Relaxed surfaces of Y6CoV5O24 (F222)

Miller indices refer to the conventional cell with roughly a = 10.0 Å, b = 10.1 Å, c = 18.9 Å. A slab's termination, or an adsorbate's site, needn't be the most stable one. Unless it was free, the lattice is the bulk crystal's, which may come from another functional.

A (110) slab with H added as an adsorbate (Co3HO72V15Y18, net moment 13 μB), relaxed in r2SCAN+U with the first 36 atoms held:
109
Lattice="7.1214 0 0 0 18.8762 0 0 0 25.0464" pbc="T T F"
O 3.673 5.109 6.46
O 0.298 5.886 6.492
O 3.649 11.425 6.46
O 0.093 12.183 6.464
O 3.621 17.698 6.46
O 0.095 18.46 6.457
O 1.333 3.502 7.449
O 4.923 1.149 7.542
O 2.321 1.117 7.632
V 3.661 6.282 7.639
O 2.371 7.443 7.582
O 4.977 7.41 7.567
O 1.396 9.885 7.599
O 5.909 9.887 7.61
O 2.35 13.73 7.615
O 4.957 13.702 7.62
O 1.399 16.176 7.634
O 5.91 16.156 7.565
V 3.633 18.864 7.641
Co 0.08 4.716 7.664
V 0.094 11.029 7.656
V 3.644 12.572 7.66
V 0.085 17.311 7.651
Y 0.059 1.531 7.781
Y 3.615 3.191 7.781
O 5.905 3.551 7.792
Y 0.106 7.835 7.797
Y 3.654 9.482 7.775
Y 0.09 14.122 7.783
Y 3.664 15.77 7.795
O 3.606 5.239 9.026
O 7.099 5.845 9.002
O 3.615 11.506 9.028
O 0.107 12.079 9.038
O 3.662 17.817 9.027
O 0.043 18.359 9.032
O 0.075 2.027 9.978
O 3.605 2.685 9.963
O 0.073 8.342 9.969
O 3.631 8.966 9.962
O 0.083 14.623 9.969
O 3.779 15.322 10.002
O 4.904 13.035 11.128
O 2.311 0.493 11.276
O 4.937 0.508 11.278
V 3.618 1.581 11.27
V 0.057 3.138 11.276
O 1.363 4.235 11.261
O 5.861 4.22 11.28
Y 3.614 4.747 11.27
Y 0.047 6.265 11.291
O 2.298 6.789 11.259
O 4.924 6.786 11.29
V 3.612 7.869 11.274
V 0.063 9.453 11.266
O 1.373 10.538 11.269
O 5.871 10.535 11.265
Y 3.623 11.038 11.272
Y 0.059 12.579 11.27
Co 3.622 14.166 11.273
V 0.064 15.734 11.274
O 1.372 16.818 11.256
O 5.878 16.82 11.29
Y 3.626 17.331 11.273
Y 0.063 18.854 11.275
O 2.343 13.032 11.421
O 3.459 15.316 12.545
O 0.068 2.041 12.59
O 3.611 2.685 12.578
O 0.054 8.364 12.58
O 3.599 8.965 12.588
O 0.04 14.621 12.578
O 3.588 5.238 13.52
O 0.089 5.866 13.528
O 3.637 11.505 13.522
O 0.014 12.08 13.512
O 3.629 17.797 13.52
O 0.073 18.361 13.52
Y 0.038 7.857 14.745
Y 0.075 1.53 14.778
Y 3.622 3.164 14.754
Y 3.598 9.487 14.767
Y 0.04 14.127 14.764
Y 3.592 15.761 14.753
O 2.326 1.108 14.944
O 5.883 3.522 14.916
Co 0.074 4.694 14.865
V 3.604 6.279 14.902
O 4.891 7.44 14.935
O 1.345 9.89 14.934
V 0.036 11.034 14.893
V 3.607 12.57 14.89
O 2.292 13.697 14.929
O 4.902 13.727 14.936
O 5.856 16.173 14.932
V 0.047 17.31 14.9
V 3.628 18.841 14.906
O 4.934 1.098 14.969
O 1.401 3.538 15.006
O 2.279 7.394 15.017
O 5.858 9.883 14.96
O 1.342 16.152 14.969
O 3.718 5.124 16.098
O 3.601 11.421 16.089
O 0.04 12.185 16.087
O 3.607 17.675 16.09
O 0.048 18.457 16.098
O 7.024 6.004 16.226
H 6.164 5.861 16.649

A (110) slab with H added as an adsorbate (Co3HO72V15Y18, net moment 9 μB), relaxed in r2SCAN+U with the first 36 atoms held:
109
Lattice="7.1214 0 0 0 18.8762 0 0 0 25.0464" pbc="T T F"
O 3.673 5.109 6.46
O 0.298 5.886 6.492
O 3.649 11.425 6.46
O 0.093 12.183 6.464
O 3.621 17.698 6.46
O 0.095 18.46 6.457
O 1.333 3.502 7.449
O 4.923 1.149 7.542
O 2.321 1.117 7.632
V 3.661 6.282 7.639
O 2.371 7.443 7.582
O 4.977 7.41 7.567
O 1.396 9.885 7.599
O 5.909 9.887 7.61
O 2.35 13.73 7.615
O 4.957 13.702 7.62
O 1.399 16.176 7.634
O 5.91 16.156 7.565
V 3.633 18.864 7.641
Co 0.08 4.716 7.664
V 0.094 11.029 7.656
V 3.644 12.572 7.66
V 0.085 17.311 7.651
Y 0.059 1.531 7.781
Y 3.615 3.191 7.781
O 5.905 3.551 7.792
Y 0.106 7.835 7.797
Y 3.654 9.482 7.775
Y 0.09 14.122 7.783
Y 3.664 15.77 7.795
O 3.606 5.239 9.026
O 7.099 5.845 9.002
O 3.615 11.506 9.028
O 0.107 12.079 9.038
O 3.662 17.817 9.027
O 0.043 18.359 9.032
O 0.089 2.034 9.969
O 3.606 2.69 9.967
O 0.071 8.34 9.969
O 3.635 8.963 9.963
O 0.085 14.622 9.968
O 3.797 15.323 10.003
O 4.906 13.035 11.133
O 1.381 16.818 11.246
O 2.322 0.498 11.282
O 4.947 0.512 11.267
V 3.63 1.587 11.275
V 0.065 3.135 11.274
O 1.369 4.237 11.275
O 5.869 4.222 11.292
Y 3.619 4.747 11.271
Y 0.049 6.255 11.294
O 2.298 6.788 11.262
O 4.926 6.784 11.294
V 3.613 7.869 11.276
V 0.062 9.449 11.268
O 1.373 10.535 11.271
O 5.871 10.533 11.269
Y 3.622 11.04 11.271
Y 0.065 12.58 11.271
Co 3.627 14.171 11.273
V 0.071 15.735 11.271
O 5.886 16.821 11.294
Y 3.635 17.336 11.275
Y 0.074 18.855 11.273
O 2.346 13.037 11.415
O 3.462 15.322 12.545
O 0.071 2.026 12.569
O 3.64 2.691 12.585
O 0.05 8.353 12.577
O 3.593 8.966 12.589
O 0.051 14.625 12.576
O 3.602 5.242 13.528
O 3.635 11.509 13.521
O 0.025 12.083 13.512
O 3.638 17.812 13.522
O 0.093 18.349 13.512
O 0.089 5.887 13.569
Y 0.006 7.864 14.75
Y 0.096 1.527 14.766
Y 3.691 3.186 14.763
Co 0.133 4.686 14.827
Y 3.587 9.5 14.769
Y 0.051 14.131 14.762
Y 3.607 15.772 14.753
O 1.376 3.495 14.875
V 3.586 6.291 14.907
O 4.854 7.474 14.935
O 1.338 9.889 14.939
V 0.036 11.041 14.896
V 3.613 12.577 14.889
O 2.303 13.705 14.93
O 4.911 13.728 14.933
O 5.872 16.168 14.925
V 0.063 17.307 14.896
V 3.653 18.856 14.912
O 2.358 1.12 14.985
O 4.952 1.13 14.952
O 5.985 3.494 14.998
O 2.248 7.379 15.028
O 5.848 9.903 14.959
O 1.361 16.154 14.973
O 3.703 5.13 16.103
O 6.932 5.973 16.124
O 3.601 11.429 16.09
O 0.046 12.192 16.089
O 3.645 17.687 16.093
O 0.059 18.451 16.093
H 6.102 5.743 16.566

A (110) slab with H added as an adsorbate (Co3HO72V15Y18, net moment 11 μB), relaxed in r2SCAN+U with the first 36 atoms held:
109
Lattice="7.1214 0 0 0 18.8762 0 0 0 25.0464" pbc="T T F"
O 3.673 5.109 6.46
O 0.298 5.886 6.492
O 3.649 11.425 6.46
O 0.093 12.183 6.464
O 3.621 17.698 6.46
O 0.095 18.46 6.457
O 1.333 3.502 7.449
O 4.923 1.149 7.542
O 2.321 1.117 7.632
V 3.661 6.282 7.639
O 2.371 7.443 7.582
O 4.977 7.41 7.567
O 1.396 9.885 7.599
O 5.909 9.887 7.61
O 2.35 13.73 7.615
O 4.957 13.702 7.62
O 1.399 16.176 7.634
O 5.91 16.156 7.565
V 3.633 18.864 7.641
Co 0.08 4.716 7.664
V 0.094 11.029 7.656
V 3.644 12.572 7.66
V 0.085 17.311 7.651
Y 0.059 1.531 7.781
Y 3.615 3.191 7.781
O 5.905 3.551 7.792
Y 0.106 7.835 7.797
Y 3.654 9.482 7.775
Y 0.09 14.122 7.783
Y 3.664 15.77 7.795
O 3.606 5.239 9.026
O 7.099 5.845 9.002
O 3.615 11.506 9.028
O 0.107 12.079 9.038
O 3.662 17.817 9.027
O 0.043 18.359 9.032
O 0.074 2.033 9.972
O 3.615 2.689 9.968
O 0.081 8.338 9.971
O 3.644 8.964 9.961
O 0.076 14.622 9.969
O 3.791 15.322 10.003
O 4.902 13.035 11.133
O 1.371 16.819 11.241
O 2.311 0.509 11.284
O 4.935 0.497 11.266
V 3.628 1.585 11.276
V 0.06 3.134 11.277
O 1.375 4.221 11.269
O 5.877 4.238 11.303
Y 3.623 4.745 11.269
Y 0.07 6.259 11.293
O 2.312 6.784 11.251
O 4.94 6.788 11.298
V 3.624 7.869 11.273
V 0.059 9.449 11.269
O 1.37 10.534 11.277
O 5.868 10.532 11.261
Y 3.619 11.039 11.271
Y 0.06 12.579 11.272
Co 3.621 14.169 11.272
V 0.063 15.734 11.273
O 5.876 16.818 11.303
Y 3.622 17.335 11.274
Y 0.062 18.854 11.275
O 2.341 13.035 11.413
O 3.454 15.32 12.544
O 0.029 2.024 12.573
O 3.658 2.687 12.587
O 0.037 8.355 12.58
O 3.59 8.966 12.585
O 0.051 14.621 12.577
O 3.616 5.236 13.522
O 3.636 11.507 13.52
O 0.004 12.079 13.512
O 3.575 17.808 13.521
O 0.108 18.347 13.515
O 0.235 5.886 13.561
O 1.355 3.51 14.705
Y 0.093 1.524 14.777
Y 3.661 3.178 14.767
Co 0.043 4.66 14.791
Y 0.021 7.852 14.75
Y 3.585 9.497 14.767
Y 0.037 14.126 14.763
Y 3.59 15.768 14.753
O 4.944 1.093 14.887
V 3.575 6.293 14.893
O 4.854 7.457 14.897
O 1.334 9.892 14.93
V 0.026 11.035 14.896
V 3.603 12.574 14.889
O 2.29 13.699 14.923
O 4.898 13.73 14.94
O 5.857 16.17 14.904
V 0.052 17.304 14.897
V 3.628 18.854 14.908
O 2.353 1.151 15.034
O 2.256 7.406 15.044
O 5.846 9.887 14.97
O 1.345 16.146 14.992
O 5.968 3.436 15.211
O 3.693 5.136 16.094
O 6.817 5.954 16.114
O 3.591 11.427 16.089
O 0.037 12.188 16.088
O 3.653 17.685 16.09
O 0.042 18.448 16.095
H 5.946 5.772 16.495

A (110) slab with H added as an adsorbate (Co3HO72V15Y18, net moment 13 μB), relaxed in r2SCAN+U with the first 36 atoms held:
109
Lattice="7.1214 0 0 0 18.8762 0 0 0 25.0464" pbc="T T F"
O 3.673 5.109 6.46
O 0.298 5.886 6.492
O 3.649 11.425 6.46
O 0.093 12.183 6.464
O 3.621 17.698 6.46
O 0.095 18.46 6.457
O 1.333 3.502 7.449
O 4.923 1.149 7.542
O 2.321 1.117 7.632
V 3.661 6.282 7.639
O 2.371 7.443 7.582
O 4.977 7.41 7.567
O 1.396 9.885 7.599
O 5.909 9.887 7.61
O 2.35 13.73 7.615
O 4.957 13.702 7.62
O 1.399 16.176 7.634
O 5.91 16.156 7.565
V 3.633 18.864 7.641
Co 0.08 4.716 7.664
V 0.094 11.029 7.656
V 3.644 12.572 7.66
V 0.085 17.311 7.651
Y 0.059 1.531 7.781
Y 3.615 3.191 7.781
O 5.905 3.551 7.792
Y 0.106 7.835 7.797
Y 3.654 9.482 7.775
Y 0.09 14.122 7.783
Y 3.664 15.77 7.795
O 3.606 5.239 9.026
O 7.099 5.845 9.002
O 3.615 11.506 9.028
O 0.107 12.079 9.038
O 3.662 17.817 9.027
O 0.043 18.359 9.032
O 0.089 2.023 9.997
O 3.59 2.683 9.961
O 0.08 8.341 9.963
O 3.635 8.963 9.963
O 0.089 14.623 9.969
O 3.793 15.32 9.998
O 4.914 13.035 11.13
O 2.305 0.495 11.291
O 4.933 0.505 11.26
V 3.615 1.579 11.266
V 0.049 3.138 11.294
O 1.361 4.229 11.294
O 5.857 4.221 11.264
Y 3.614 4.748 11.272
Y 0.052 6.268 11.287
O 2.305 6.786 11.274
O 4.929 6.781 11.28
V 3.62 7.868 11.275
V 0.074 9.456 11.259
O 1.387 10.539 11.262
O 5.883 10.541 11.261
Y 3.635 11.034 11.272
Y 0.073 12.577 11.27
Co 3.631 14.164 11.269
V 0.069 15.733 11.274
O 1.375 16.82 11.252
O 5.882 16.818 11.298
Y 3.629 17.325 11.265
Y 0.058 18.854 11.281
O 2.354 13.029 11.417
O 3.461 15.312 12.541
O 0.005 2.059 12.624
O 3.624 2.685 12.574
O 0.064 8.373 12.57
O 3.63 8.962 12.59
O 0.057 14.621 12.578
O 3.635 5.21 13.538
O 0.03 5.872 13.508
O 3.66 11.497 13.523
O 0.049 12.076 13.51
O 3.664 17.776 13.507
O 0.091 18.349 13.528
Y 3.511 3.142 14.746
Y 0.06 7.852 14.747
Y 3.626 15.742 14.749
Y 0.085 1.499 14.812
Y 3.631 9.468 14.776
Y 0.073 14.11 14.762
O 2.326 1.035 14.939
O 4.934 1.142 14.903
Co 0.189 4.799 14.912
V 3.622 6.262 14.923
O 2.325 7.413 14.943
O 1.377 9.894 14.937
O 5.883 9.878 14.949
V 0.064 11.026 14.891
V 3.636 12.556 14.892
O 2.325 13.691 14.937
O 4.931 13.714 14.93
O 5.893 16.151 14.922
V 0.075 17.293 14.902
V 3.668 18.826 14.885
O 1.34 3.424 14.957
O 4.93 7.399 15.017
O 1.38 16.151 14.976
O 5.811 3.606 15.402
O 3.572 5.097 16.114
O 3.636 11.41 16.093
O 0.063 12.178 16.085
O 3.685 17.671 16.078
O 0.046 18.438 16.106
O 0.19 6.025 16.174
H 5.604 3.993 16.265

A (110) slab with H added as an adsorbate (Co3HO72V15Y18, net moment 9 μB), relaxed in r2SCAN+U with the first 36 atoms held:
109
Lattice="7.1214 0 0 0 18.8762 0 0 0 25.0464" pbc="T T F"
O 3.673 5.109 6.46
O 0.298 5.886 6.492
O 3.649 11.425 6.46
O 0.093 12.183 6.464
O 3.621 17.698 6.46
O 0.095 18.46 6.457
O 1.333 3.502 7.449
O 4.923 1.149 7.542
O 2.321 1.117 7.632
V 3.661 6.282 7.639
O 2.371 7.443 7.582
O 4.977 7.41 7.567
O 1.396 9.885 7.599
O 5.909 9.887 7.61
O 2.35 13.73 7.615
O 4.957 13.702 7.62
O 1.399 16.176 7.634
O 5.91 16.156 7.565
V 3.633 18.864 7.641
Co 0.08 4.716 7.664
V 0.094 11.029 7.656
V 3.644 12.572 7.66
V 0.085 17.311 7.651
Y 0.059 1.531 7.781
Y 3.615 3.191 7.781
O 5.905 3.551 7.792
Y 0.106 7.835 7.797
Y 3.654 9.482 7.775
Y 0.09 14.122 7.783
Y 3.664 15.77 7.795
O 3.606 5.239 9.026
O 7.099 5.845 9.002
O 3.615 11.506 9.028
O 0.107 12.079 9.038
O 3.662 17.817 9.027
O 0.043 18.359 9.032
O 0.074 2.026 9.988
O 3.601 2.684 9.959
O 0.081 8.338 9.962
O 3.644 8.964 9.962
O 0.084 14.623 9.97
O 3.792 15.321 9.998
O 4.908 13.036 11.125
O 1.367 16.821 11.247
O 2.297 0.506 11.283
O 4.923 0.497 11.26
V 3.613 1.581 11.264
V 0.049 3.131 11.293
O 1.368 4.213 11.29
O 5.866 4.228 11.287
Y 3.618 4.751 11.265
Y 0.066 6.259 11.311
O 2.314 6.782 11.257
O 4.939 6.782 11.285
V 3.628 7.866 11.273
V 0.071 9.453 11.256
O 1.384 10.538 11.259
O 5.88 10.541 11.26
Y 3.632 11.033 11.273
Y 0.069 12.575 11.271
Co 3.625 14.164 11.268
V 0.063 15.732 11.274
O 5.873 16.816 11.3
Y 3.619 17.326 11.264
Y 0.049 18.851 11.275
O 2.351 13.03 11.427
O 3.452 15.317 12.541
O 7.113 2.032 12.606
O 3.635 2.689 12.571
O 0.059 8.367 12.566
O 3.621 8.961 12.587
O 0.051 14.622 12.579
O 3.644 5.227 13.529
O 0.169 5.894 13.542
O 3.661 11.5 13.522
O 0.039 12.078 13.509
O 3.596 17.795 13.508
O 0.082 18.34 13.523
Y 3.515 3.17 14.729
Y 0.083 7.847 14.74
Y 3.599 15.748 14.746
Y 0.053 1.49 14.798
O 1.291 3.466 14.792
Y 3.636 9.473 14.773
Y 0.057 14.108 14.762
O 4.903 1.133 14.871
Co 0.162 4.798 14.914
V 3.635 6.273 14.916
O 1.381 9.897 14.931
V 0.065 11.028 14.891
V 3.625 12.561 14.891
O 2.313 13.696 14.931
O 4.918 13.721 14.934
O 5.863 16.156 14.912
V 0.05 17.29 14.901
V 3.62 18.844 14.885
O 2.301 1.095 14.979
O 2.343 7.423 14.986
O 4.932 7.413 14.975
O 5.885 9.885 14.953
O 1.355 16.149 14.989
O 5.883 3.519 15.462
O 3.611 5.081 16.094
O 0.001 5.987 16.083
O 3.628 11.417 16.093
O 0.062 12.181 16.085
O 3.657 17.689 16.076
O 0.018 18.439 16.101
H 5.618 3.939 16.292

A (110) slab with H added as an adsorbate (Co3HO72V15Y18, net moment 11 μB), relaxed in r2SCAN+U with the first 36 atoms held:
109
Lattice="7.1214 0 0 0 18.8762 0 0 0 25.0464" pbc="T T F"
O 3.673 5.109 6.46
O 0.298 5.886 6.492
O 3.649 11.425 6.46
O 0.093 12.183 6.464
O 3.621 17.698 6.46
O 0.095 18.46 6.457
O 1.333 3.502 7.449
O 4.923 1.149 7.542
O 2.321 1.117 7.632
V 3.661 6.282 7.639
O 2.371 7.443 7.582
O 4.977 7.41 7.567
O 1.396 9.885 7.599
O 5.909 9.887 7.61
O 2.35 13.73 7.615
O 4.957 13.702 7.62
O 1.399 16.176 7.634
O 5.91 16.156 7.565
V 3.633 18.864 7.641
Co 0.08 4.716 7.664
V 0.094 11.029 7.656
V 3.644 12.572 7.66
V 0.085 17.311 7.651
Y 0.059 1.531 7.781
Y 3.615 3.191 7.781
O 5.905 3.551 7.792
Y 0.106 7.835 7.797
Y 3.654 9.482 7.775
Y 0.09 14.122 7.783
Y 3.664 15.77 7.795
O 3.606 5.239 9.026
O 7.099 5.845 9.002
O 3.615 11.506 9.028
O 0.107 12.079 9.038
O 3.662 17.817 9.027
O 0.043 18.359 9.032
O 0.081 2.033 9.982
O 3.596 2.685 9.956
O 0.082 8.338 9.965
O 3.642 8.964 9.96
O 0.078 14.622 9.97
O 3.789 15.321 10
O 4.906 13.038 11.13
O 4.925 0.494 11.248
O 1.369 16.82 11.241
O 2.299 0.508 11.29
V 3.617 1.58 11.26
V 0.048 3.13 11.291
O 1.368 4.212 11.299
O 5.868 4.231 11.286
Y 3.618 4.75 11.261
Y 0.066 6.254 11.324
O 2.311 6.782 11.254
O 4.938 6.784 11.289
V 3.624 7.866 11.271
V 0.067 9.45 11.258
O 1.379 10.537 11.265
O 5.876 10.537 11.258
Y 3.627 11.034 11.271
Y 0.066 12.575 11.27
Co 3.625 14.167 11.272
V 0.063 15.732 11.274
O 5.874 16.816 11.301
Y 3.619 17.327 11.266
Y 0.051 18.851 11.27
O 2.348 13.033 11.42
O 3.457 15.321 12.544
O 7.099 2.019 12.591
O 3.656 2.687 12.567
O 0.052 8.361 12.569
O 3.608 8.964 12.583
O 0.055 14.624 12.579
O 3.637 5.234 13.517
O 3.654 11.507 13.52
O 0.032 12.081 13.51
O 3.602 17.808 13.514
O 0.102 18.344 13.518
O 0.178 5.894 13.568
Y 3.531 3.171 14.719
O 1.307 3.465 14.692
Y 0.047 7.852 14.744
Y 3.608 15.759 14.747
Y 0.073 1.503 14.779
Y 3.615 9.479 14.767
Y 0.058 14.115 14.763
O 4.918 1.158 14.864
V 3.618 6.277 14.904
O 4.9 7.434 14.946
O 1.363 9.894 14.931
V 0.052 11.032 14.892
V 3.622 12.568 14.888
O 2.311 13.703 14.924
O 4.917 13.728 14.936
O 5.874 16.164 14.905
V 0.061 17.299 14.9
V 3.641 18.856 14.892
O 2.32 1.102 15.007
Co 0.252 4.838 15.001
O 2.315 7.409 14.989
O 5.868 9.895 14.956
O 1.365 16.158 15.002
O 5.935 3.539 15.502
O 3.595 5.075 16.078
O 7.04 6.025 16.117
O 3.613 11.424 16.089
O 0.058 12.187 16.084
O 3.689 17.699 16.08
O 0.021 18.455 16.094
H 5.661 3.884 16.363

A (110) slab with H added as an adsorbate (Co3HO72V15Y18, net moment 13 μB), relaxed in r2SCAN+U with the first 36 atoms held:
109
Lattice="7.1214 0 0 0 18.8762 0 0 0 25.0464" pbc="T T F"
O 3.673 5.109 6.46
O 0.298 5.886 6.492
O 3.649 11.425 6.46
O 0.093 12.183 6.464
O 3.621 17.698 6.46
O 0.095 18.46 6.457
O 1.333 3.502 7.449
O 4.923 1.149 7.542
O 2.321 1.117 7.632
V 3.661 6.282 7.639
O 2.371 7.443 7.582
O 4.977 7.41 7.567
O 1.396 9.885 7.599
O 5.909 9.887 7.61
O 2.35 13.73 7.615
O 4.957 13.702 7.62
O 1.399 16.176 7.634
O 5.91 16.156 7.565
V 3.633 18.864 7.641
Co 0.08 4.716 7.664
V 0.094 11.029 7.656
V 3.644 12.572 7.66
V 0.085 17.311 7.651
Y 0.059 1.531 7.781
Y 3.615 3.191 7.781
O 5.905 3.551 7.792
Y 0.106 7.835 7.797
Y 3.654 9.482 7.775
Y 0.09 14.122 7.783
Y 3.664 15.77 7.795
O 3.606 5.239 9.026
O 7.099 5.845 9.002
O 3.615 11.506 9.028
O 0.107 12.079 9.038
O 3.662 17.817 9.027
O 0.043 18.359 9.032
O 0.078 2.023 9.997
O 3.617 2.682 9.96
O 0.076 8.341 9.963
O 3.637 8.963 9.963
O 0.085 14.623 9.97
O 3.786 15.32 9.999
O 4.902 13.032 11.127
O 2.319 0.487 11.259
O 4.946 0.511 11.291
V 3.623 1.578 11.265
V 0.076 3.138 11.294
O 1.374 4.241 11.251
O 5.87 4.207 11.306
Y 3.625 4.747 11.269
Y 0.054 6.268 11.287
O 2.306 6.788 11.267
O 4.93 6.777 11.287
V 3.621 7.867 11.275
V 0.065 9.455 11.26
O 1.377 10.541 11.265
O 5.872 10.538 11.26
Y 3.624 11.034 11.272
Y 0.06 12.576 11.27
Co 3.62 14.162 11.269
V 0.06 15.732 11.275
O 1.369 16.818 11.262
O 5.876 16.82 11.29
Y 3.626 17.324 11.266
Y 0.072 18.853 11.28
O 2.342 13.03 11.418
O 3.45 15.311 12.541
O 0.132 2.059 12.625
O 3.598 2.683 12.573
O 0.058 8.372 12.571
O 3.61 8.961 12.589
O 0.03 14.62 12.579
O 3.592 5.211 13.533
O 0.082 5.871 13.508
O 3.635 11.496 13.524
O 0.01 12.074 13.511
O 3.573 17.779 13.51
O 0.033 18.348 13.527
Y 3.713 3.143 14.743
Y 0.056 7.849 14.748
Y 0.019 1.495 14.809
Y 3.61 9.47 14.774
Y 0.019 14.107 14.762
Y 3.552 15.742 14.75
O 4.898 1.038 14.947
O 2.291 1.141 14.907
O 5.886 3.425 14.945
Co 7.037 4.798 14.91
V 3.606 6.26 14.917
O 4.908 7.402 14.934
O 1.356 9.894 14.93
V 0.038 11.023 14.891
V 3.594 12.556 14.892
O 2.276 13.687 14.931
O 4.883 13.718 14.936
O 5.812 16.168 14.939
V 0.008 17.292 14.902
V 3.557 18.827 14.888
O 2.303 7.402 15.013
O 5.862 9.873 14.958
O 1.3 16.133 14.958
O 1.409 3.606 15.402
O 3.653 5.092 16.107
O 3.6 11.411 16.093
O 0.031 12.176 16.085
O 3.52 17.671 16.081
O 0.025 18.438 16.105
O 7.039 6.024 16.172
H 1.608 3.949 16.285

A (110) slab with H added as an adsorbate (Co3HO72V15Y18, net moment 9 μB), relaxed in r2SCAN+U with the first 36 atoms held:
109
Lattice="7.1214 0 0 0 18.8762 0 0 0 25.0464" pbc="T T F"
O 3.673 5.109 6.46
O 0.298 5.886 6.492
O 3.649 11.425 6.46
O 0.093 12.183 6.464
O 3.621 17.698 6.46
O 0.095 18.46 6.457
O 1.333 3.502 7.449
O 4.923 1.149 7.542
O 2.321 1.117 7.632
V 3.661 6.282 7.639
O 2.371 7.443 7.582
O 4.977 7.41 7.567
O 1.396 9.885 7.599
O 5.909 9.887 7.61
O 2.35 13.73 7.615
O 4.957 13.702 7.62
O 1.399 16.176 7.634
O 5.91 16.156 7.565
V 3.633 18.864 7.641
Co 0.08 4.716 7.664
V 0.094 11.029 7.656
V 3.644 12.572 7.66
V 0.085 17.311 7.651
Y 0.059 1.531 7.781
Y 3.615 3.191 7.781
O 5.905 3.551 7.792
Y 0.106 7.835 7.797
Y 3.654 9.482 7.775
Y 0.09 14.122 7.783
Y 3.664 15.77 7.795
O 3.606 5.239 9.026
O 7.099 5.845 9.002
O 3.615 11.506 9.028
O 0.107 12.079 9.038
O 3.662 17.817 9.027
O 0.043 18.359 9.032
O 0.095 2.027 9.987
O 3.603 2.684 9.96
O 0.069 8.339 9.963
O 3.629 8.964 9.962
O 0.094 14.623 9.97
O 3.791 15.32 9.999
O 4.905 13.034 11.129
O 2.329 0.481 11.266
O 4.955 0.525 11.281
V 3.625 1.582 11.266
V 0.076 3.132 11.29
O 1.365 4.249 11.273
O 5.864 4.195 11.298
Y 3.62 4.75 11.266
Y 0.037 6.259 11.306
O 2.293 6.793 11.269
O 4.918 6.773 11.276
V 3.611 7.867 11.274
V 0.067 9.452 11.258
O 1.378 10.54 11.261
O 5.874 10.537 11.263
Y 3.626 11.034 11.272
Y 0.063 12.576 11.271
Co 3.625 14.165 11.27
V 0.07 15.733 11.275
O 1.38 16.816 11.265
O 5.887 16.823 11.282
Y 3.639 17.327 11.265
Y 0.081 18.852 11.276
O 2.346 13.035 11.421
O 3.464 15.318 12.543
O 0.14 2.037 12.605
O 3.597 2.692 12.572
O 0.063 8.365 12.568
O 3.614 8.962 12.588
O 0.032 14.623 12.58
O 3.569 5.228 13.529
O 7.076 5.892 13.537
O 3.639 11.502 13.522
O 0.02 12.078 13.51
O 3.661 17.796 13.509
O 0.033 18.342 13.524
Y 3.706 3.171 14.735
Y 0.042 7.841 14.742
Y 3.583 15.752 14.748
O 2.321 1.127 14.847
Y 0.05 1.496 14.795
O 5.938 3.472 14.772
Y 3.611 9.475 14.773
Y 0.037 14.109 14.763
Co 7.072 4.792 14.899
V 3.6 6.272 14.917
O 1.359 9.902 14.93
V 0.041 11.026 14.891
V 3.606 12.563 14.89
O 2.293 13.696 14.935
O 4.898 13.724 14.928
O 1.332 16.143 14.944
V 0.034 17.293 14.904
V 3.609 18.848 14.884
O 4.921 1.11 15.002
O 2.31 7.424 14.992
O 4.898 7.41 14.971
O 5.863 9.877 14.955
O 5.841 16.166 14.965
O 1.346 3.503 15.47
O 3.637 5.077 16.092
O 0.118 5.971 16.08
O 3.611 11.419 16.092
O 0.039 12.18 16.084
O 3.538 17.696 16.075
O 0.059 18.445 16.102
H 1.55 3.934 16.312
